Relaxed crystal structures

BiMnO3 (Cc), relaxed in r2SCAN+U+rVV10:
{"group": "Cc", "cell": {"a": 9.668, "b": 5.547, "c": 5.608, "beta": 125.6}, "sites": [["Bi", "4a", 0, 0.2493, 0.528], ["Mn", "4a", 0.2784, 0.2499, 0.2469], ["O", "4a", 0.031, 0.3164, -0.0346], ["O", "4a", 0.2602, -0.0402, 0.4211], ["O", "4a", 0.327, 0.4861, 0.5649]]}

KMnO2 (Cmc21), relaxed in r2SCAN+U+rVV10:
{"group": "Cmc2_1", "cell": {"a": 2.893, "b": 5.928, "c": 12.016}, "sites": [["Mn", "4a", 0, 0.8023, 0.004], ["K", "4a", 0, 0.1058, 0.2502], ["O", "4a", 0, 0.4227, 0.0934], ["O", "4a", 0, 0.19, 0.913]]}
